Relaxed structures: P-3m1 PtTe2(0001) on Fm-3m Au(111)

7 cells of PtTe2(0001) on 13 of Au(111), with [4-510] along [3-41]; the film is strained by −2.0% and −2.0% in the plane and +3.5% along its normal. The learned potential PET-MAD placed the film on the substrate, for up to three pairs of terminations. DFT then relaxed up to 6 Å on each side of the interface, with the rest of the substrate held and the rest of the film rigid, and the same atoms of each slab alone.

The interface (65 Au, 21 Pt and 42 Te atoms), relaxed in r2SCAN+rVV10:
128
Lattice="-2.9074 10.0714 0 -7.2684 -7.5535 0 0 0 40.32" pbc="T T F"
Au -7.267 -5.878 7.106
Au -5.813 -3.36 7.106
Au -7.267 -0.842 7.106
Au -4.359 -0.842 7.106
Au -1.452 -0.842 7.106
Au -8.721 1.676 7.106
Au -5.813 1.676 7.106
Au -2.906 1.676 7.106
Au -7.267 4.194 7.106
Au -4.359 4.194 7.106
Au -1.452 4.194 7.106
Au -5.813 6.711 7.106
Au -2.906 6.711 7.106
Au -5.814 -5.04 9.534
Au -7.268 -2.522 9.534
Au -4.361 -2.522 9.534
Au -8.722 -0.004 9.534
Au -5.814 -0.004 9.534
Au -2.907 -0.004 9.534
Au -7.268 2.514 9.534
Au -4.361 2.514 9.534
Au -1.454 2.514 9.534
Au -5.814 5.032 9.534
Au -2.907 5.032 9.534
Au -4.361 7.549 9.534
Au -2.907 10.067 9.534
Au -7.268 -4.196 11.905
Au -4.361 -4.196 11.905
Au -8.722 -1.679 11.905
Au -5.815 -1.679 11.905
Au -2.907 -1.679 11.905
Au -7.268 0.839 11.905
Au -4.361 0.839 11.905
Au -1.454 0.839 11.905
Au -8.722 3.357 11.905
Au -5.815 3.357 11.905
Au -2.907 3.357 11.905
Au -4.361 5.875 11.905
Au -2.907 8.393 11.905
Au -5.8 -3.354 14.242
Au -8.72 1.679 14.244
Au -2.896 1.692 14.242
Au -7.259 -5.869 14.304
Au -7.261 -0.834 14.264
Au -4.35 -0.828 14.258
Au -1.433 -0.838 14.255
Au -5.807 1.682 14.253
Au -7.261 4.213 14.257
Au -4.34 4.209 14.268
Au -1.449 4.196 14.254
Au -5.813 6.712 14.272
Au -2.904 6.728 14.272
Au -7.258 -2.521 16.61
Au -4.369 -2.472 16.648
Au -5.8 0.009 16.643
Au -2.873 0.044 16.608
Au -7.274 2.543 16.604
Au -4.374 2.511 16.64
Au -5.774 -5.032 16.672
Au -8.684 0.026 16.659
Au -0.015 -0.01 16.664
Au -1.445 2.566 16.665
Au -5.787 5.052 16.655
Au -2.896 5.06 16.66
Au -4.369 7.555 16.661
Te -6.021 -3.864 19.27
Te -2.518 -2.051 19.276
Te -2.288 1.958 19.291
Te -9.2 2.283 19.294
Te -5.612 4.082 19.297
Te -2.095 5.899 19.272
Te -5.833 0.118 19.351
Pt -7.293 -5.745 20.748
Pt -7.082 -1.799 20.737
Pt -3.547 0.013 20.737
Pt -6.887 2.169 20.738
Pt -3.336 3.982 20.745
Pt -6.663 6.108 20.741
Pt -3.153 7.923 20.743
Te -8.328 -3.702 22.121
Te -4.798 -1.917 22.119
Te -1.281 -0.11 22.125
Te -8.132 0.248 22.119
Te -4.594 2.051 22.121
Te -7.918 4.199 22.123
Te -4.388 6.006 22.127
Te -6.026 -3.796 24.751
Te -2.496 -1.998 24.751
Te -5.818 0.161 24.751
Te -2.288 1.959 24.751
Te -9.141 2.319 24.751
Te -5.611 4.117 24.751
Te -2.08 5.916 24.751
Pt -7.275 -5.716 26.16
Pt -7.067 -1.759 26.16
Pt -3.537 0.039 26.16
Pt -6.859 2.198 26.16
Pt -3.329 3.996 26.16
Pt -6.652 6.154 26.16
Pt -3.121 7.953 26.16
Te -8.313 -3.678 27.568
Te -4.783 -1.88 27.568
Te -1.252 -0.081 27.568
Te -8.105 0.279 27.568
Te -4.575 2.077 27.568
Te -7.898 4.235 27.568
Te -4.367 6.034 27.568
Te -6.02 -3.798 30.299
Te -2.49 -2 30.299
Te -5.812 0.158 30.299
Te -2.282 1.957 30.299
Te -9.135 2.317 30.299
Te -5.604 4.115 30.299
Te -2.074 5.914 30.299
Pt -7.266 -5.717 31.7
Pt -7.059 -1.761 31.7
Pt -3.528 0.038 31.7
Pt -6.851 2.196 31.7
Pt -3.321 3.995 31.7
Pt -6.644 6.153 31.7
Pt -3.113 7.951 31.7
Te -8.305 -3.68 33.129
Te -4.774 -1.882 33.129
Te -1.244 -0.083 33.129
Te -8.097 0.276 33.129
Te -4.567 2.075 33.129
Te -7.889 4.233 33.129
Te -4.359 6.032 33.129

The strained slab of P-3m1 PtTe2(0001) alone (21 Pt and 42 Te atoms), relaxed in r2SCAN+rVV10:
63
Lattice="-2.9074 10.0714 0 -7.2684 -7.5535 0 0 0 28" pbc="T T F"
Te -6.042 -3.837 7.064
Te -2.511 -2.038 7.064
Te -5.834 0.12 7.064
Te -2.304 1.918 7.065
Te -9.157 2.278 7.064
Te -5.627 4.077 7.064
Te -2.096 5.875 7.065
Pt -7.292 -5.754 8.492
Pt -7.085 -1.797 8.492
Pt -3.555 0.001 8.492
Pt -6.878 2.159 8.492
Pt -3.347 3.958 8.492
Pt -6.67 6.116 8.492
Pt -3.139 7.914 8.492
Te -8.334 -3.715 9.868
Te -4.803 -1.917 9.869
Te -1.273 -0.118 9.868
Te -8.126 0.241 9.868
Te -4.596 2.04 9.869
Te -7.918 4.198 9.869
Te -4.388 5.997 9.868
Te -6.047 -3.825 12.594
Te -2.517 -2.027 12.594
Te -5.839 0.131 12.594
Te -2.309 1.93 12.594
Te -9.162 2.289 12.594
Te -5.632 4.088 12.594
Te -2.101 5.886 12.594
Pt -7.296 -5.745 14.003
Pt -7.088 -1.788 14.003
Pt -3.558 0.01 14.003
Pt -6.88 2.168 14.003
Pt -3.35 3.967 14.003
Pt -6.673 6.125 14.003
Pt -3.142 7.923 14.003
Te -8.334 -3.707 15.411
Te -4.804 -1.909 15.411
Te -1.273 -0.11 15.411
Te -8.126 0.249 15.411
Te -4.596 2.048 15.411
Te -7.919 4.206 15.411
Te -4.388 6.004 15.411
Te -6.041 -3.827 18.142
Te -2.511 -2.029 18.142
Te -5.833 0.129 18.142
Te -2.303 1.928 18.142
Te -9.156 2.287 18.142
Te -5.626 4.086 18.142
Te -2.095 5.884 18.142
Pt -7.288 -5.746 19.543
Pt -7.08 -1.79 19.543
Pt -3.55 0.009 19.543
Pt -6.872 2.167 19.543
Pt -3.342 3.965 19.543
Pt -6.665 6.123 19.543
Pt -3.134 7.922 19.543
Te -8.326 -3.709 20.971
Te -4.795 -1.911 20.971
Te -1.265 -0.113 20.971
Te -8.118 0.247 20.971
Te -4.588 2.046 20.971
Te -7.91 4.204 20.971
Te -4.38 6.002 20.971
